Relaxed structures: Sc3RuGa2Al3

In Sc3RuGa2Al3, a fraction x of the Al atoms was replaced by Zn. Every composition used one cell of 9 atoms with 3 of these sites, and the atoms and the lattice relaxed.

Sc3RuGa2Al3 (P-62m), relaxed in PBEsol (our DFT code):
{"group": "P-62m", "cell": {"a": 6.6, "c": 4.122}, "sites": [["Al", "3g", 0, 0.7639, 0.5], ["Ga", "2d", "1/3", "2/3", 0.5], ["Ru", "1a", 0, 0, 0], ["Sc", "3f", 0, 0.4186, 0]]}

Sc3RuGa2Al3 (P-62m), relaxed in SG4 (VASP):
{"group": "P-62m", "cell": {"a": 6.605, "c": 4.127}, "sites": [["Al", "3g", 0, 0.7643, 0.5], ["Ga", "2d", "1/3", "2/3", 0.5], ["Ru", "1a", 0, 0, 0], ["Sc", "3f", 0, 0.4195, 0]]}

Sc3RuGa2Al3 (P-62m), relaxed in r2SCAN+SOC (our DFT code):
{"group": "P-62m", "cell": {"a": 6.633, "c": 4.151}, "sites": [["Al", "3g", 0, 0.7649, 0.5], ["Ga", "2d", "1/3", "2/3", 0.5], ["Ru", "1a", 0, 0, 0], ["Sc", "3f", 0, 0.4189, 0]]}

Sc3RuGa2Al3 (P-62m), relaxed in HISS (our DFT code):
{"group": "P-62m", "cell": {"a": 6.626, "c": 4.143}, "sites": [["Al", "3g", 0, 0.766, 0.5], ["Ga", "2d", "1/3", "2/3", 0.5], ["Ru", "1a", 0, 0, 0], ["Sc", "3f", 0, 0.4175, 0]]}

Sc3RuGa2Al3 (P-62m), relaxed in HSE06 (our DFT code):
{"group": "P-62m", "cell": {"a": 6.644, "c": 4.152}, "sites": [["Al", "3g", 0, 0.7659, 0.5], ["Ga", "2d", "1/3", "2/3", 0.5], ["Ru", "1a", 0, 0, 0], ["Sc", "3f", 0, 0.4171, 0]]}

Sc3RuGa2Al3 (P-62m), relaxed in vdW-DF (SIESTA):
{"group": "P-62m", "cell": {"a": 6.755, "c": 4.223}, "sites": [["Al", "3g", 0, 0.7641, 0.5], ["Ga", "2d", "1/3", "2/3", 0.5], ["Ru", "1a", 0, 0, 0], ["Sc", "3f", 0, 0.4154, 0]]}

Sc3RuGa2Al2Zn (Amm2), relaxed in PBEsol (our DFT code):
{"group": "Amm2", "cell": {"a": 4.125, "b": 11.396, "c": 6.566}, "sites": [["Al", "4e", 0.5, 0.1179, 0.1138], ["Ga", "4e", 0.5, 0.166, 0.5012], ["Ru", "2a", 0, 0, 0.0136], ["Sc", "2a", 0, 0, 0.4168], ["Sc", "4d", 0, 0.2084, 0.7915], ["Zn", "2b", 0.5, 0, 0.7564]]}

Sc3RuGa2Al2Zn (Amm2), relaxed in SG4 (VASP):
{"group": "Amm2", "cell": {"a": 4.133, "b": 11.403, "c": 6.571}, "sites": [["Al", "4e", 0.5, 0.1176, 0.1136], ["Ga", "4e", 0.5, 0.166, 0.5011], ["Ru", "2a", 0, 0, 0.0133], ["Sc", "2a", 0, 0, 0.4182], ["Sc", "4d", 0, 0.2089, 0.791], ["Zn", "2b", 0.5, 0, 0.757]]}

Sc3RuGa2Al2Zn (Amm2), relaxed in r2SCAN+SOC (our DFT code):
{"group": "Amm2", "cell": {"a": 4.166, "b": 11.453, "c": 6.595}, "sites": [["Al", "4e", 0.5, 0.1174, 0.1131], ["Ga", "4e", 0.5, 0.1663, 0.5012], ["Ru", "2a", 0, 0, 0.0155], ["Sc", "2a", 0, 0, 0.4153], ["Sc", "4d", 0, 0.2085, 0.7918], ["Zn", "2b", 0.5, 0, 0.757]]}

Sc3RuGa2Al2Zn (Amm2), relaxed in HISS (our DFT code):
{"group": "Amm2", "cell": {"a": 4.134, "b": 11.47, "c": 6.639}, "sites": [["Al", "4e", 0.5, 0.1165, 0.1142], ["Ga", "4e", 0.5, 0.1669, 0.5011], ["Ru", "2a", 0, 0, 0.0171], ["Sc", "2a", 0, 0, 0.413], ["Sc", "4d", 0, 0.2088, 0.7919], ["Zn", "2b", 0.5, 0, 0.7553]]}

Sc3RuGa2Al2Zn (Amm2), relaxed in HSE06 (our DFT code):
{"group": "Amm2", "cell": {"a": 4.14, "b": 11.509, "c": 6.661}, "sites": [["Al", "4e", 0.5, 0.1168, 0.1144], ["Ga", "4e", 0.5, 0.1669, 0.5007], ["Ru", "2a", 0, 0, 0.017], ["Sc", "2a", 0, 0, 0.4128], ["Sc", "4d", 0, 0.2083, 0.7921], ["Zn", "2b", 0.5, 0, 0.756]]}

Sc3RuGa2Al2Zn (Amm2), relaxed in vdW-DF (SIESTA):
{"group": "Amm2", "cell": {"a": 4.21, "b": 11.693, "c": 6.776}, "sites": [["Al", "4e", 0.5, 0.118, 0.1151], ["Ga", "4e", 0.5, 0.167, 0.4994], ["Ru", "2a", 0, 0, 0.0176], ["Sc", "2a", 0, 0, 0.4119], ["Sc", "4d", 0, 0.2062, 0.7928], ["Zn", "2b", 0.5, 0, 0.756]]}

Sc3RuGa2AlZn2 (Amm2), relaxed in PBEsol (our DFT code):
{"group": "Amm2", "cell": {"a": 4.183, "b": 11.238, "c": 6.521}, "sites": [["Al", "2b", 0.5, 0, 0.2302], ["Ga", "4e", 0.5, 0.1679, 0.5013], ["Ru", "2a", 0, 0, 0.0151], ["Sc", "2a", 0, 0, 0.5852], ["Sc", "4d", 0, 0.2061, 0.2066], ["Zn", "4e", 0.5, 0.1182, 0.8769]]}

Sc3RuGa2AlZn2 (Amm2), relaxed in SG4 (VASP):
{"group": "Amm2", "cell": {"a": 4.193, "b": 11.246, "c": 6.526}, "sites": [["Al", "2b", 0.5, 0, 0.2298], ["Ga", "4e", 0.5, 0.1678, 0.5012], ["Ru", "2a", 0, 0, 0.0148], ["Sc", "2a", 0, 0, 0.5838], ["Sc", "4d", 0, 0.2069, 0.2074], ["Zn", "4e", 0.5, 0.118, 0.8772]]}

Sc3RuGa2Zn3 (P-62m), relaxed in PBEsol (our DFT code):
{"group": "P-62m", "cell": {"a": 6.434, "c": 4.241}, "sites": [["Ga", "2d", "1/3", "2/3", 0.5], ["Ru", "1a", 0, 0, 0], ["Sc", "3f", 0, 0.4089, 0], ["Zn", "3g", 0, 0.7652, 0.5]]}

Sc3RuGa2Zn3 (P-62m), relaxed in SG4 (VASP):
{"group": "P-62m", "cell": {"a": 6.443, "c": 4.249}, "sites": [["Ga", "2d", "1/3", "2/3", 0.5], ["Ru", "1a", 0, 0, 0], ["Sc", "3f", 0, 0.411, 0], ["Zn", "3g", 0, 0.7655, 0.5]]}

Sc3RuGa2Zn3 (P-62m), relaxed in r2SCAN+SOC (our DFT code):
{"group": "P-62m", "cell": {"a": 6.491, "c": 4.26}, "sites": [["Ga", "2d", "1/3", "2/3", 0.5], ["Ru", "1a", 0, 0, 0], ["Sc", "3f", 0, 0.4072, 0], ["Zn", "3g", 0, 0.7651, 0.5]]}

Sc3RuGa2Zn3 (P-62m), relaxed in HISS (our DFT code):
{"group": "P-62m", "cell": {"a": 6.505, "c": 4.294}, "sites": [["Ga", "2d", "1/3", "2/3", 0.5], ["Ru", "1a", 0, 0, 0], ["Sc", "3f", 0, 0.4045, 0], ["Zn", "3g", 0, 0.7668, 0.5]]}

Sc3RuGa2Zn3 (P-62m), relaxed in HSE06 (our DFT code):
{"group": "P-62m", "cell": {"a": 6.538, "c": 4.286}, "sites": [["Ga", "2d", "1/3", "2/3", 0.5], ["Ru", "1a", 0, 0, 0], ["Sc", "3f", 0, 0.4043, 0], ["Zn", "3g", 0, 0.766, 0.5]]}
